Relaxed structures: AlOCl on SnSb2Te4

In the stack, the two sheets are strained by up to about 3% to share a cell.

The stack (Al24Cl24O24Sb16Sn8Te32), relaxed in r2SCAN+rVV10:
128
Lattice="7.6795 0 0 -0.1918 17.2709 0 0 0 33.6588" pbc="T T F"
Te 0.023 0.01 7.025
Te 3.839 2.17 7.025
Te -0.024 4.328 7.025
Te 3.791 6.487 7.025
Te -0.072 8.647 7.025
Te 3.744 10.806 7.025
Te -0.119 12.964 7.025
Te 3.696 15.122 7.026
Sb 2.562 0.002 8.663
Sb 6.378 2.16 8.662
Sb 2.514 4.319 8.663
Sb 6.33 6.478 8.663
Sb 2.466 8.636 8.663
Sb 6.281 10.795 8.662
Sb 2.417 12.954 8.662
Sb 6.234 15.114 8.662
Te 5.119 0 10.637
Te 1.256 2.159 10.636
Te 5.072 4.318 10.635
Te 1.207 6.478 10.635
Te 5.023 8.636 10.637
Te 1.161 10.795 10.637
Te 4.976 12.953 10.637
Te 1.112 15.112 10.637
Sn 0 0 12.53
Sn 3.814 2.164 12.534
Sn -0.048 4.318 12.534
Sn 3.77 6.471 12.533
Sn -0.096 8.633 12.529
Sn 3.718 10.799 12.53
Sn -0.144 12.955 12.532
Sn 3.673 15.109 12.531
Te 2.563 0.001 14.424
Te 6.377 2.159 14.426
Te 2.51 4.317 14.424
Te 6.326 6.475 14.422
Te 2.464 8.635 14.427
Te 6.28 10.794 14.43
Te 2.414 12.953 14.427
Te 6.232 15.112 14.424
Sb 5.116 -0.001 16.404
Sb 1.252 2.154 16.402
Sb 5.069 4.314 16.399
Sb 1.208 6.476 16.401
Sb 5.024 8.634 16.398
Sb 1.159 10.791 16.394
Sb 4.975 12.955 16.394
Sb 1.11 15.116 16.4
Te 3.798 2.146 18.04
Te 7.601 4.301 18.032
Te 3.732 6.462 18.039
Te 7.562 8.62 18.042
Te 3.706 10.782 18.024
Te 7.511 12.952 18.023
Te 3.643 15.109 18.042
Te 7.468 17.262 18.05
Cl 2.541 0.889 21.645
Cl 7.006 2.332 21.644
Cl 3.788 3.774 21.648
Cl 1.825 8.088 21.647
Cl 1.102 15.279 21.643
Cl 5.562 16.72 21.646
Cl 0.578 5.214 21.655
Cl 5.047 6.648 21.653
Cl 6.28 9.53 21.65
Cl 3.062 10.968 21.664
Cl 7.535 12.399 21.666
Cl 4.321 13.836 21.652
Al 6.381 0.89 23.314
Al 3.166 2.329 23.315
Al 7.63 3.768 23.316
Al 4.414 5.208 23.318
Al 1.199 6.648 23.318
Al 5.662 8.087 23.317
Al 2.444 9.524 23.321
Al 6.909 10.963 23.324
Al 3.694 12.404 23.323
Al 0.479 13.844 23.32
Al 4.942 15.281 23.315
Al 1.726 16.721 23.312
O 0.31 0.17 23.772
O 4.774 1.61 23.773
O 1.558 3.048 23.773
O 6.022 4.488 23.775
O 2.807 5.928 23.776
O 7.271 7.367 23.776
O 4.054 8.805 23.776
O 0.837 10.243 23.779
O 5.302 11.683 23.779
O 2.086 13.125 23.778
O 6.549 14.562 23.775
O 3.334 16.001 23.773
O 2.542 0.889 24.549
O 7.006 2.329 24.549
O 1.101 15.282 24.548
O 5.566 16.722 24.549
O 3.79 3.767 24.551
O 0.575 5.207 24.553
O 5.038 6.646 24.552
O 1.823 8.085 24.552
O 6.285 9.524 24.553
O 3.069 10.964 24.557
O 7.534 12.404 24.558
O 4.319 13.843 24.552
Al 4.149 0.169 25.007
Al 0.934 1.609 25.007
Al 5.398 3.049 25.009
Al 2.182 4.487 25.009
Al 6.646 5.926 25.009
Al 3.431 7.365 25.009
Al 0.214 8.804 25.01
Al 4.677 10.244 25.011
Al 1.462 11.684 25.013
Al 5.926 13.123 25.01
Al 2.71 14.562 25.009
Al 7.173 16.002 25.007
Cl 0.31 0.168 26.673
Cl 4.773 1.609 26.673
Cl 1.559 3.046 26.674
Cl 6.022 4.487 26.675
Cl 2.805 5.925 26.676
Cl 7.27 7.366 26.675
Cl 4.054 8.803 26.675
Cl 0.836 10.244 26.676
Cl 5.302 11.683 26.677
Cl 2.087 13.125 26.677
Cl 6.549 14.562 26.675
Cl 3.334 16.002 26.673
